Relaxed structures from a DFT study of an adlayer of Cp on Si-terminated tetragonal MoSi2(112)

They can include metastable forms and reference structures, such as a clean host or a free molecule. Learned potentials proposed many of the starting structures, and made any amorphous part.

A slab (C5H5Mo24Si60), relaxed in rev-vdW-DF2 with the first 48 atoms held:
94
Lattice="12.8556 0 0 -3.222 9.6417 0 0 0 27.5" pbc="T T F"
Si 3.178 3.18 6
Si 9.606 3.18 6
Si -0.039 6.394 6
Si 6.389 6.394 6
Si 3.172 9.608 6
Si 9.6 9.608 6
Si 5.609 2.397 6.673
Si 12.036 2.397 6.673
Si 2.392 5.611 6.673
Si 8.82 5.611 6.673
Si -0.825 8.825 6.673
Si 5.603 8.825 6.673
Mo 1.581 1.583 7.321
Mo 8.009 1.583 7.321
Mo 4.793 4.797 7.321
Mo 11.22 4.797 7.321
Mo 1.576 8.011 7.321
Mo 8.004 8.011 7.321
Si 3.982 0.769 7.968
Si 10.41 0.769 7.968
Si 0.765 3.983 7.968
Si 7.193 3.983 7.968
Si 3.977 7.197 7.968
Si 10.404 7.197 7.968
Si 3.196 3.199 8.641
Si 9.624 3.199 8.641
Si -0.02 6.413 8.641
Si 6.407 6.413 8.641
Si 3.191 9.627 8.641
Si 9.619 9.627 8.641
Mo 5.597 2.385 9.289
Mo 12.024 2.385 9.289
Mo 2.38 5.599 9.289
Mo 8.808 5.599 9.289
Mo -0.836 8.813 9.289
Mo 5.591 8.813 9.289
Si 1.57 1.571 9.937
Si 7.997 1.571 9.937
Si 4.781 4.785 9.937
Si 11.209 4.785 9.937
Si 1.564 7.999 9.937
Si 7.992 7.999 9.937
Si 4 0.787 10.609
Si 10.428 0.787 10.609
Si 0.784 4.001 10.609
Si 7.212 4.001 10.609
Si 3.995 7.215 10.609
Si 10.423 7.215 10.609
Mo 3.191 3.184 11.256
Mo 9.628 3.203 11.293
Mo -0.025 6.408 11.26
Mo 6.402 6.411 11.276
Mo 3.18 9.617 11.262
Mo 9.613 9.627 11.27
Si 2.403 5.608 11.846
Si -0.82 8.829 11.843
Si 5.603 2.395 11.851
Si 12.035 2.403 11.869
Si 8.825 5.611 11.87
Si 5.601 8.823 11.85
Si 1.582 1.585 12.736
Si 7.976 1.558 12.697
Si 11.219 4.799 12.705
Si 1.578 8.012 12.719
Si 8.008 8.016 12.731
Si 4.787 4.798 12.753
Mo 0.804 4.012 13.143
Mo 7.233 4.015 13.146
Mo 10.43 7.241 13.147
Mo 4.014 0.805 13.178
Mo 10.446 0.803 13.151
Mo 4.019 7.232 13.182
Si 12.824 -0.001 13.874
Si 9.451 3.023 13.943
Si 3.171 3.202 13.85
Si -0.071 6.381 13.864
Si 6.426 6.4 13.875
Si 3.171 9.623 13.87
Si 5.623 2.506 14.333
Si 2.339 5.724 14.311
Si -0.79 8.839 14.303
Si 5.653 8.895 14.325
Si -0.733 2.427 14.449
Si 8.854 5.693 14.449
C 9.834 3.406 15.81
C 11.323 3.119 16.136
C 9.543 4.894 16.136
H 9.145 2.715 16.324
C -1.021 4.457 16.564
C 10.879 5.41 16.564
H 0.022 4.626 16.84
H -1.809 6.453 16.841
H 11.456 2.342 16.91
H 8.765 5.026 16.91

A slab (C5H5Mo24Si60), relaxed in rev-vdW-DF2 with the first 48 atoms held:
94
Lattice="12.8556 0 0 -3.222 9.6417 0 0 0 27.5" pbc="T T F"
Si 3.178 3.18 6
Si 9.606 3.18 6
Si -0.039 6.394 6
Si 6.389 6.394 6
Si 3.172 9.608 6
Si 9.6 9.608 6
Si 5.609 2.397 6.673
Si 12.036 2.397 6.673
Si 2.392 5.611 6.673
Si 8.82 5.611 6.673
Si -0.825 8.825 6.673
Si 5.603 8.825 6.673
Mo 1.581 1.583 7.321
Mo 8.009 1.583 7.321
Mo 4.793 4.797 7.321
Mo 11.22 4.797 7.321
Mo 1.576 8.011 7.321
Mo 8.004 8.011 7.321
Si 3.982 0.769 7.968
Si 10.41 0.769 7.968
Si 0.765 3.983 7.968
Si 7.193 3.983 7.968
Si 3.977 7.197 7.968
Si 10.404 7.197 7.968
Si 3.196 3.199 8.641
Si 9.624 3.199 8.641
Si -0.02 6.413 8.641
Si 6.407 6.413 8.641
Si 3.191 9.627 8.641
Si 9.619 9.627 8.641
Mo 5.597 2.385 9.289
Mo 12.024 2.385 9.289
Mo 2.38 5.599 9.289
Mo 8.808 5.599 9.289
Mo -0.836 8.813 9.289
Mo 5.591 8.813 9.289
Si 1.57 1.571 9.937
Si 7.997 1.571 9.937
Si 4.781 4.785 9.937
Si 11.209 4.785 9.937
Si 1.564 7.999 9.937
Si 7.992 7.999 9.937
Si 4 0.787 10.609
Si 10.428 0.787 10.609
Si 0.784 4.001 10.609
Si 7.212 4.001 10.609
Si 3.995 7.215 10.609
Si 10.423 7.215 10.609
Mo 3.187 3.189 11.255
Mo 9.617 3.191 11.263
Mo -0.026 6.404 11.265
Mo 6.407 6.4 11.256
Mo 3.18 9.623 11.258
Mo 9.614 9.619 11.262
Si 5.603 2.408 11.842
Si 12.033 2.405 11.846
Si 8.817 5.619 11.848
Si -0.822 8.83 11.847
Si 5.609 8.829 11.844
Si 2.4 5.612 11.855
Si 1.595 1.574 12.729
Si 8.013 1.568 12.724
Si 11.231 4.787 12.731
Si 1.595 7.996 12.734
Si 8.011 7.998 12.736
Si 4.786 4.79 12.768
Mo 4.015 7.227 13.148
Mo 4.025 0.812 13.176
Mo 10.448 0.805 13.171
Mo 0.804 4.018 13.165
Mo 7.232 4.018 13.168
Mo -2.405 7.235 13.169
Si 9.641 3.147 13.861
Si 3.204 3.177 13.852
Si 0.021 6.363 13.855
Si 6.422 6.37 13.854
Si 3.212 9.568 13.859
Si 9.639 9.579 13.858
Si -0.608 2.307 14.31
Si 5.804 2.309 14.311
Si 9.03 5.515 14.318
Si -0.628 8.743 14.321
Si 5.748 8.753 14.312
Si 2.572 5.545 14.461
C 2.577 5.516 16.442
H 4.822 5.112 16.541
C 3.812 4.746 16.723
H 2.547 6.58 16.72
H 0.425 4.896 16.833
C 1.48 4.634 16.882
C 3.452 3.505 17.179
C 2.011 3.437 17.278
H 4.135 2.691 17.42
H 1.448 2.561 17.595

A slab (C5H5Mo24Si60), relaxed in rev-vdW-DF2 with the first 48 atoms held:
94
Lattice="12.8556 0 0 -3.222 9.6417 0 0 0 27.5" pbc="T T F"
Si 3.178 3.18 6
Si 9.606 3.18 6
Si -0.039 6.394 6
Si 6.389 6.394 6
Si 3.172 9.608 6
Si 9.6 9.608 6
Si 5.609 2.397 6.673
Si 12.036 2.397 6.673
Si 2.392 5.611 6.673
Si 8.82 5.611 6.673
Si -0.825 8.825 6.673
Si 5.603 8.825 6.673
Mo 1.581 1.583 7.321
Mo 8.009 1.583 7.321
Mo 4.793 4.797 7.321
Mo 11.22 4.797 7.321
Mo 1.576 8.011 7.321
Mo 8.004 8.011 7.321
Si 3.982 0.769 7.968
Si 10.41 0.769 7.968
Si 0.765 3.983 7.968
Si 7.193 3.983 7.968
Si 3.977 7.197 7.968
Si 10.404 7.197 7.968
Si 3.196 3.199 8.641
Si 9.624 3.199 8.641
Si -0.02 6.413 8.641
Si 6.407 6.413 8.641
Si 3.191 9.627 8.641
Si 9.619 9.627 8.641
Mo 5.597 2.385 9.289
Mo 12.024 2.385 9.289
Mo 2.38 5.599 9.289
Mo 8.808 5.599 9.289
Mo -0.836 8.813 9.289
Mo 5.591 8.813 9.289
Si 1.57 1.571 9.937
Si 7.997 1.571 9.937
Si 4.781 4.785 9.937
Si 11.209 4.785 9.937
Si 1.564 7.999 9.937
Si 7.992 7.999 9.937
Si 4 0.787 10.609
Si 10.428 0.787 10.609
Si 0.784 4.001 10.609
Si 7.212 4.001 10.609
Si 3.995 7.215 10.609
Si 10.423 7.215 10.609
Mo 3.189 3.19 11.262
Mo 9.616 3.189 11.263
Mo -0.028 6.402 11.261
Mo 6.41 6.4 11.255
Mo 3.18 9.625 11.258
Mo 9.613 9.618 11.261
Si 5.604 2.408 11.847
Si 12.034 2.405 11.848
Si 8.815 5.619 11.848
Si -0.823 8.831 11.846
Si 5.609 8.831 11.843
Si 2.397 5.614 11.86
Si 1.595 1.569 12.726
Si 8.015 1.569 12.722
Si 11.23 4.783 12.728
Si 1.593 7.989 12.742
Si 8.012 7.998 12.732
Si 4.791 4.795 12.762
Mo 4.016 7.228 13.133
Mo 4.024 0.809 13.175
Mo 10.45 0.806 13.175
Mo 0.805 4.019 13.17
Mo 7.231 4.019 13.17
Mo -2.407 7.234 13.167
Si 3.201 3.172 13.847
Si 9.643 3.142 13.861
Si 0.017 6.348 13.854
Si 6.415 6.366 13.86
Si 3.21 9.553 13.864
Si 9.641 9.571 13.857
Si -0.582 2.295 14.314
Si 5.819 2.293 14.315
Si 9.042 5.506 14.317
Si -0.599 8.715 14.313
Si 5.753 8.74 14.305
Si 2.628 5.533 14.482
C 2.603 5.548 16.461
H 1.974 4.689 16.733
H 4.69 4.662 16.706
H 1.119 7.258 16.725
C 4.039 5.529 16.815
C 2.146 6.908 16.817
C 4.399 6.784 17.224
C 3.23 7.636 17.225
H 5.404 7.099 17.506
H 3.221 8.688 17.509

A slab (C5H5Mo24Si60), relaxed in rev-vdW-DF2 with the first 48 atoms held:
94
Lattice="12.8556 0 0 -3.222 9.6417 0 0 0 27.5" pbc="T T F"
Si 3.178 3.18 6
Si 9.606 3.18 6
Si -0.039 6.394 6
Si 6.389 6.394 6
Si 3.172 9.608 6
Si 9.6 9.608 6
Si 5.609 2.397 6.673
Si 12.036 2.397 6.673
Si 2.392 5.611 6.673
Si 8.82 5.611 6.673
Si -0.825 8.825 6.673
Si 5.603 8.825 6.673
Mo 1.581 1.583 7.321
Mo 8.009 1.583 7.321
Mo 4.793 4.797 7.321
Mo 11.22 4.797 7.321
Mo 1.576 8.011 7.321
Mo 8.004 8.011 7.321
Si 3.982 0.769 7.968
Si 10.41 0.769 7.968
Si 0.765 3.983 7.968
Si 7.193 3.983 7.968
Si 3.977 7.197 7.968
Si 10.404 7.197 7.968
Si 3.196 3.199 8.641
Si 9.624 3.199 8.641
Si -0.02 6.413 8.641
Si 6.407 6.413 8.641
Si 3.191 9.627 8.641
Si 9.619 9.627 8.641
Mo 5.597 2.385 9.289
Mo 12.024 2.385 9.289
Mo 2.38 5.599 9.289
Mo 8.808 5.599 9.289
Mo -0.836 8.813 9.289
Mo 5.591 8.813 9.289
Si 1.57 1.571 9.937
Si 7.997 1.571 9.937
Si 4.781 4.785 9.937
Si 11.209 4.785 9.937
Si 1.564 7.999 9.937
Si 7.992 7.999 9.937
Si 4 0.787 10.609
Si 10.428 0.787 10.609
Si 0.784 4.001 10.609
Si 7.212 4.001 10.609
Si 3.995 7.215 10.609
Si 10.423 7.215 10.609
Mo 3.186 3.187 11.255
Mo 9.625 3.186 11.255
Mo -0.025 6.404 11.262
Mo 6.397 6.409 11.259
Mo 3.186 9.621 11.263
Mo 9.61 9.617 11.263
Si 12.032 2.407 11.848
Si 2.394 5.616 11.842
Si 8.825 5.615 11.845
Si -0.828 8.832 11.844
Si 5.6 8.835 11.847
Si 5.612 2.403 11.856
Si 1.595 1.572 12.726
Si 8.011 1.586 12.749
Si 4.803 4.771 12.749
Si 11.229 4.782 12.735
Si 1.59 7.998 12.725
Si 8.01 7.996 12.723
Mo 7.232 4.011 13.149
Mo 4.02 0.806 13.163
Mo 10.448 0.805 13.169
Mo 0.815 4.02 13.171
Mo -2.411 7.233 13.172
Mo 4.019 7.24 13.172
Si 3.198 9.603 13.846
Si 3.239 3.136 13.871
Si 9.642 3.151 13.857
Si 6.427 6.349 13.858
Si 0.001 6.357 13.86
Si 9.64 9.568 13.862
Si -0.585 2.283 14.317
Si 2.619 5.506 14.301
Si 8.98 5.525 14.31
Si -0.591 8.722 14.306
Si 5.81 8.728 14.316
Si 5.799 2.308 14.464
C 5.679 2.396 16.437
H 5.08 4.597 16.486
H 6.733 2.476 16.746
C 4.8 3.564 16.685
H 5.251 0.207 16.885
C 4.897 1.236 16.908
C 3.599 3.107 17.162
C 3.66 1.668 17.298
H 2.729 3.722 17.395
H 2.838 1.038 17.636

A slab (C5H5Mo24Si60), relaxed in rev-vdW-DF2 with the first 48 atoms held:
94
Lattice="12.8556 0 0 -3.222 9.6417 0 0 0 27.5" pbc="T T F"
Si 3.178 3.18 6
Si 9.606 3.18 6
Si -0.039 6.394 6
Si 6.389 6.394 6
Si 3.172 9.608 6
Si 9.6 9.608 6
Si 5.609 2.397 6.673
Si 12.036 2.397 6.673
Si 2.392 5.611 6.673
Si 8.82 5.611 6.673
Si -0.825 8.825 6.673
Si 5.603 8.825 6.673
Mo 1.581 1.583 7.321
Mo 8.009 1.583 7.321
Mo 4.793 4.797 7.321
Mo 11.22 4.797 7.321
Mo 1.576 8.011 7.321
Mo 8.004 8.011 7.321
Si 3.982 0.769 7.968
Si 10.41 0.769 7.968
Si 0.765 3.983 7.968
Si 7.193 3.983 7.968
Si 3.977 7.197 7.968
Si 10.404 7.197 7.968
Si 3.196 3.199 8.641
Si 9.624 3.199 8.641
Si -0.02 6.413 8.641
Si 6.407 6.413 8.641
Si 3.191 9.627 8.641
Si 9.619 9.627 8.641
Mo 5.597 2.385 9.289
Mo 12.024 2.385 9.289
Mo 2.38 5.599 9.289
Mo 8.808 5.599 9.289
Mo -0.836 8.813 9.289
Mo 5.591 8.813 9.289
Si 1.57 1.571 9.937
Si 7.997 1.571 9.937
Si 4.781 4.785 9.937
Si 11.209 4.785 9.937
Si 1.564 7.999 9.937
Si 7.992 7.999 9.937
Si 4 0.787 10.609
Si 10.428 0.787 10.609
Si 0.784 4.001 10.609
Si 7.212 4.001 10.609
Si 3.995 7.215 10.609
Si 10.423 7.215 10.609
Mo 3.184 3.188 11.253
Mo 9.617 3.194 11.262
Mo -0.027 6.408 11.262
Mo 6.405 6.404 11.259
Mo 3.178 9.626 11.256
Mo 9.61 9.618 11.261
Si 5.61 2.4 11.841
Si 12.044 2.395 11.842
Si 8.826 5.609 11.847
Si -0.813 8.823 11.849
Si 5.608 8.829 11.845
Si 2.399 5.614 11.854
Si 1.574 1.593 12.734
Si 7.997 1.587 12.733
Si 11.212 4.808 12.734
Si 7.996 8.017 12.726
Si 4.764 4.8 12.764
Si 1.581 8.014 12.75
Mo 4.021 0.811 13.174
Mo 10.447 0.808 13.173
Mo 0.804 4.018 13.161
Mo 7.229 4.024 13.166
Mo -2.408 7.236 13.17
Mo 4.007 7.234 13.151
Si -0.031 6.419 13.843
Si 12.8 0.008 13.856
Si 3.15 3.234 13.871
Si 9.58 3.216 13.859
Si 6.356 6.423 13.857
Si 3.162 9.637 13.854
Si 5.559 2.548 14.308
Si 11.972 2.588 14.307
Si 8.756 5.788 14.321
Si 5.552 8.948 14.314
Si -0.902 9.01 14.326
Si 2.33 5.766 14.462
C 2.412 5.651 16.438
H 4.563 4.894 16.495
C 3.511 4.687 16.686
H 2.568 6.696 16.744
C 1.197 4.955 16.905
H 0.197 5.385 16.881
C 2.965 3.521 17.156
C 1.535 3.688 17.291
H 3.514 2.607 17.386
H 0.845 2.915 17.627

A slab (C10H10Mo24Si60), relaxed in rev-vdW-DF2 with the first 48 atoms held:
104
Lattice="12.8556 0 0 -3.222 9.6417 0 0 0 27.5" pbc="T T F"
Si 3.178 3.18 6
Si 9.606 3.18 6
Si -0.039 6.394 6
Si 6.389 6.394 6
Si 3.172 9.608 6
Si 9.6 9.608 6
Si 5.609 2.397 6.673
Si 12.036 2.397 6.673
Si 2.392 5.611 6.673
Si 8.82 5.611 6.673
Si -0.825 8.825 6.673
Si 5.603 8.825 6.673
Mo 1.581 1.583 7.321
Mo 8.009 1.583 7.321
Mo 4.793 4.797 7.321
Mo 11.22 4.797 7.321
Mo 1.576 8.011 7.321
Mo 8.004 8.011 7.321
Si 3.982 0.769 7.968
Si 10.41 0.769 7.968
Si 0.765 3.983 7.968
Si 7.193 3.983 7.968
Si 3.977 7.197 7.968
Si 10.404 7.197 7.968
Si 3.196 3.199 8.641
Si 9.624 3.199 8.641
Si -0.02 6.413 8.641
Si 6.407 6.413 8.641
Si 3.191 9.627 8.641
Si 9.619 9.627 8.641
Mo 5.597 2.385 9.289
Mo 12.024 2.385 9.289
Mo 2.38 5.599 9.289
Mo 8.808 5.599 9.289
Mo -0.836 8.813 9.289
Mo 5.591 8.813 9.289
Si 1.57 1.571 9.937
Si 7.997 1.571 9.937
Si 4.781 4.785 9.937
Si 11.209 4.785 9.937
Si 1.564 7.999 9.937
Si 7.992 7.999 9.937
Si 4 0.787 10.609
Si 10.428 0.787 10.609
Si 0.784 4.001 10.609
Si 7.212 4.001 10.609
Si 3.995 7.215 10.609
Si 10.423 7.215 10.609
Mo 3.203 3.193 11.278
Mo 9.631 3.193 11.278
Mo -0.024 6.417 11.272
Mo 6.404 6.417 11.272
Mo 3.186 9.625 11.268
Mo 9.613 9.625 11.268
Si 5.603 2.399 11.878
Si 12.03 2.399 11.878
Si 2.397 5.61 11.874
Si 8.825 5.61 11.874
Si -0.829 8.825 11.853
Si 5.599 8.825 11.853
Si 1.566 1.569 12.671
Si 7.994 1.569 12.671
Si 4.781 4.784 12.743
Si 11.209 4.784 12.742
Si 1.587 8.01 12.712
Si 8.014 8.01 12.713
Mo 0.811 4.006 13.114
Mo 7.239 4.006 13.114
Mo 4.014 0.806 13.153
Mo 10.441 0.806 13.153
Mo 3.999 7.232 13.153
Mo 10.426 7.232 13.153
Si -0.027 6.355 13.878
Si 6.401 6.354 13.879
Si 3.171 9.622 13.876
Si 9.599 9.622 13.876
Si 3.012 3.016 13.974
Si 9.44 3.016 13.974
Si -0.721 8.798 14.305
Si 5.707 8.797 14.305
Si -0.742 2.452 14.458
Si 5.686 2.451 14.458
Si 2.438 5.648 14.453
Si 8.866 5.649 14.453
C 3.393 3.38 15.853
C 9.821 3.381 15.853
C 4.883 3.097 16.166
C 11.311 3.097 16.166
C 3.109 4.872 16.161
C 9.538 4.873 16.161
H 2.706 2.69 16.373
H 9.133 2.691 16.373
C -1.03 4.432 16.593
C 5.397 4.432 16.594
C 4.446 5.389 16.585
C 10.874 5.39 16.584
H -1.81 6.436 16.845
H 4.616 6.436 16.846
H 5.031 2.308 16.924
H 11.459 2.308 16.924
H 0.014 4.603 16.862
H 6.441 4.602 16.863
H 2.333 5.024 16.932
H 8.762 5.026 16.933

A slab (C10H10Mo24Si60), relaxed in rev-vdW-DF2 with the first 48 atoms held:
104
Lattice="12.8556 0 0 -3.222 9.6417 0 0 0 27.5" pbc="T T F"
Si 3.178 3.18 6
Si 9.606 3.18 6
Si -0.039 6.394 6
Si 6.389 6.394 6
Si 3.172 9.608 6
Si 9.6 9.608 6
Si 5.609 2.397 6.673
Si 12.036 2.397 6.673
Si 2.392 5.611 6.673
Si 8.82 5.611 6.673
Si -0.825 8.825 6.673
Si 5.603 8.825 6.673
Mo 1.581 1.583 7.321
Mo 8.009 1.583 7.321
Mo 4.793 4.797 7.321
Mo 11.22 4.797 7.321
Mo 1.576 8.011 7.321
Mo 8.004 8.011 7.321
Si 3.982 0.769 7.968
Si 10.41 0.769 7.968
Si 0.765 3.983 7.968
Si 7.193 3.983 7.968
Si 3.977 7.197 7.968
Si 10.404 7.197 7.968
Si 3.196 3.199 8.641
Si 9.624 3.199 8.641
Si -0.02 6.413 8.641
Si 6.407 6.413 8.641
Si 3.191 9.627 8.641
Si 9.619 9.627 8.641
Mo 5.597 2.385 9.289
Mo 12.024 2.385 9.289
Mo 2.38 5.599 9.289
Mo 8.808 5.599 9.289
Mo -0.836 8.813 9.289
Mo 5.591 8.813 9.289
Si 1.57 1.571 9.937
Si 7.997 1.571 9.937
Si 4.781 4.785 9.937
Si 11.209 4.785 9.937
Si 1.564 7.999 9.937
Si 7.992 7.999 9.937
Si 4 0.787 10.609
Si 10.428 0.787 10.609
Si 0.784 4.001 10.609
Si 7.212 4.001 10.609
Si 3.995 7.215 10.609
Si 10.423 7.215 10.609
Mo 3.185 3.193 11.265
Mo 9.628 3.197 11.265
Mo -0.022 6.4 11.257
Mo 6.405 6.428 11.292
Mo 3.182 9.621 11.264
Mo 9.613 9.623 11.263
Si 12.044 2.396 11.842
Si -0.815 8.822 11.846
Si 5.613 2.393 11.865
Si 2.392 5.609 11.851
Si 8.817 5.617 11.872
Si 5.603 8.83 11.868
Si 1.582 1.589 12.72
Si 4.775 4.775 12.673
Si 11.219 4.801 12.722
Si 7.997 8.008 12.705
Si 7.993 1.593 12.764
Si 1.571 8.018 12.753
Mo 10.429 0.814 13.147
Mo 7.218 4.017 13.114
Mo 10.439 7.224 13.142
Mo 4.02 0.799 13.165
Mo 0.804 4.02 13.183
Mo 4.017 7.234 13.157
Si 6.4 0.004 13.876
Si 3.193 3.186 13.856
Si 9.577 3.214 13.873
Si -0.063 6.422 13.853
Si 9.549 9.598 13.871
Si 6.216 6.203 13.975
Si 12.02 2.466 14.295
Si 2.37 5.755 14.325
Si -0.901 8.978 14.301
Si 8.866 5.652 14.442
Si 5.64 8.9 14.436
Si 5.599 2.519 14.477
C 6.606 6.629 15.835
C 8.096 6.34 16.147
C 6.33 8.125 16.136
H 5.915 5.959 16.375
C 5.625 2.398 16.464
H 7.763 1.616 16.589
C 8.618 7.675 16.566
C 7.669 8.636 16.557
H 11.067 0.039 16.82
C 6.703 1.424 16.755
H 3.395 2.166 16.849
H 5.786 3.442 16.772
H 9.663 7.84 16.837
C 4.388 1.724 16.907
H 8.243 5.56 16.916
H 5.556 8.276 16.908
C 6.128 0.27 17.224
C 4.698 0.457 17.315
H 3.43 8.99 17.478
H 0.767 9.336 17.635

A slab (C10H10Mo24Si60), relaxed in rev-vdW-DF2 with the first 48 atoms held:
104
Lattice="12.8556 0 0 -3.222 9.6417 0 0 0 27.5" pbc="T T F"
Si 3.178 3.18 6
Si 9.606 3.18 6
Si -0.039 6.394 6
Si 6.389 6.394 6
Si 3.172 9.608 6
Si 9.6 9.608 6
Si 5.609 2.397 6.673
Si 12.036 2.397 6.673
Si 2.392 5.611 6.673
Si 8.82 5.611 6.673
Si -0.825 8.825 6.673
Si 5.603 8.825 6.673
Mo 1.581 1.583 7.321
Mo 8.009 1.583 7.321
Mo 4.793 4.797 7.321
Mo 11.22 4.797 7.321
Mo 1.576 8.011 7.321
Mo 8.004 8.011 7.321
Si 3.982 0.769 7.968
Si 10.41 0.769 7.968
Si 0.765 3.983 7.968
Si 7.193 3.983 7.968
Si 3.977 7.197 7.968
Si 10.404 7.197 7.968
Si 3.196 3.199 8.641
Si 9.624 3.199 8.641
Si -0.02 6.413 8.641
Si 6.407 6.413 8.641
Si 3.191 9.627 8.641
Si 9.619 9.627 8.641
Mo 5.597 2.385 9.289
Mo 12.024 2.385 9.289
Mo 2.38 5.599 9.289
Mo 8.808 5.599 9.289
Mo -0.836 8.813 9.289
Mo 5.591 8.813 9.289
Si 1.57 1.571 9.937
Si 7.997 1.571 9.937
Si 4.781 4.785 9.937
Si 11.209 4.785 9.937
Si 1.564 7.999 9.937
Si 7.992 7.999 9.937
Si 4 0.787 10.609
Si 10.428 0.787 10.609
Si 0.784 4.001 10.609
Si 7.212 4.001 10.609
Si 3.995 7.215 10.609
Si 10.423 7.215 10.609
Mo 3.2 3.201 11.289
Mo 9.617 3.195 11.251
Mo -0.027 6.41 11.274
Mo 6.404 6.406 11.262
Mo 3.185 9.629 11.265
Mo 9.618 9.616 11.259
Si 8.831 5.606 11.848
Si -0.837 8.829 11.849
Si 5.61 2.4 11.869
Si 12.036 2.402 11.85
Si 2.398 5.612 11.876
Si 5.609 8.824 11.861
Si 1.553 1.557 12.694
Si 4.792 4.793 12.713
Si 11.216 4.8 12.747
Si 1.583 8.008 12.71
Si 7.988 8.019 12.745
Si 8.013 1.571 12.758
Mo 4.022 0.799 13.149
Mo 10.435 0.801 13.128
Mo 0.811 4.021 13.148
Mo 3.997 7.24 13.136
Mo 7.232 4.008 13.152
Mo -2.416 7.232 13.184
Si 9.604 3.181 13.848
Si 3.021 3.014 13.949
Si 0.005 6.379 13.875
Si 6.324 6.42 13.866
Si 3.178 9.611 13.863
Si 9.58 9.61 13.875
Si -0.804 2.46 14.315
Si 8.727 5.746 14.303
Si -0.684 8.806 14.313
Si 5.695 2.416 14.445
Si 2.487 5.671 14.47
Si 5.612 8.942 14.475
C 3.409 3.358 15.824
C 4.897 3.06 16.145
C 3.127 4.841 16.167
H 2.718 2.661 16.327
C 5.585 9.038 16.462
H 8.017 1.524 16.648
C 5.412 4.383 16.608
C 4.459 5.338 16.624
H 4.689 8.471 16.747
C 8.852 0.837 16.784
H 7.227 7.484 16.772
C 6.92 8.526 16.844
H 5.026 2.261 16.898
H 6.453 4.543 16.897
H 2.332 4.973 16.923
H 4.629 6.368 16.94
C 10.118 1.15 17.196
C 7.696 9.586 17.226
H 10.477 2.146 17.456
H 8.748 9.537 17.509

A slab (C10H10Mo24Si60), relaxed in rev-vdW-DF2 with the first 48 atoms held:
104
Lattice="12.8556 0 0 -3.222 9.6417 0 0 0 27.5" pbc="T T F"
Si 3.178 3.18 6
Si 9.606 3.18 6
Si -0.039 6.394 6
Si 6.389 6.394 6
Si 3.172 9.608 6
Si 9.6 9.608 6
Si 5.609 2.397 6.673
Si 12.036 2.397 6.673
Si 2.392 5.611 6.673
Si 8.82 5.611 6.673
Si -0.825 8.825 6.673
Si 5.603 8.825 6.673
Mo 1.581 1.583 7.321
Mo 8.009 1.583 7.321
Mo 4.793 4.797 7.321
Mo 11.22 4.797 7.321
Mo 1.576 8.011 7.321
Mo 8.004 8.011 7.321
Si 3.982 0.769 7.968
Si 10.41 0.769 7.968
Si 0.765 3.983 7.968
Si 7.193 3.983 7.968
Si 3.977 7.197 7.968
Si 10.404 7.197 7.968
Si 3.196 3.199 8.641
Si 9.624 3.199 8.641
Si -0.02 6.413 8.641
Si 6.407 6.413 8.641
Si 3.191 9.627 8.641
Si 9.619 9.627 8.641
Mo 5.597 2.385 9.289
Mo 12.024 2.385 9.289
Mo 2.38 5.599 9.289
Mo 8.808 5.599 9.289
Mo -0.836 8.813 9.289
Mo 5.591 8.813 9.289
Si 1.57 1.571 9.937
Si 7.997 1.571 9.937
Si 4.781 4.785 9.937
Si 11.209 4.785 9.937
Si 1.564 7.999 9.937
Si 7.992 7.999 9.937
Si 4 0.787 10.609
Si 10.428 0.787 10.609
Si 0.784 4.001 10.609
Si 7.212 4.001 10.609
Si 3.995 7.215 10.609
Si 10.423 7.215 10.609
Mo 3.194 3.187 11.257
Mo 9.622 3.214 11.293
Mo -0.026 6.41 11.264
Mo 6.398 6.407 11.263
Mo 3.18 9.62 11.265
Mo 9.622 9.625 11.266
Si 2.402 5.607 11.846
Si -0.817 8.823 11.842
Si 5.609 2.394 11.851
Si 12.033 2.403 11.872
Si 8.819 5.616 11.868
Si 5.608 8.821 11.865
Si 1.579 1.587 12.72
Si 7.99 1.561 12.674
Si 11.213 4.795 12.703
Si 1.576 8.018 12.719
Si 4.787 4.804 12.752
Si 7.987 8.021 12.764
Mo 10.435 0.804 13.115
Mo 0.799 4.01 13.143
Mo 10.423 7.242 13.146
Mo 4.021 0.806 13.183
Mo 7.233 4.02 13.155
Mo 4.015 7.226 13.164
Si 12.791 0.002 13.873
Si 3.151 3.21 13.853
Si -0.095 6.386 13.872
Si 6.393 6.432 13.875
Si 3.186 9.615 13.856
Si 9.431 2.99 13.975
Si 5.577 2.553 14.325
Si 2.305 5.776 14.3
Si -0.85 8.905 14.294
Si -0.777 2.443 14.442
Si 8.852 5.689 14.435
Si 5.588 8.951 14.478
C 9.818 3.419 15.835
C 11.308 3.131 16.147
C 9.54 4.914 16.135
H 9.128 2.748 16.375
C 5.621 8.824 16.465
C -1.027 4.467 16.566
C 10.879 5.426 16.557
H 7.744 7.999 16.582
C 6.68 7.827 16.748
H 9.028 0.222 16.774
H 0.017 4.633 16.837
H -1.802 6.472 16.82
H 11.456 2.352 16.916
H 8.765 5.065 16.907
C 4.373 8.174 16.91
H 3.389 8.637 16.856
C 6.084 6.683 17.215
C 4.658 6.899 17.312
H 6.589 5.75 17.464
H 3.934 6.15 17.632
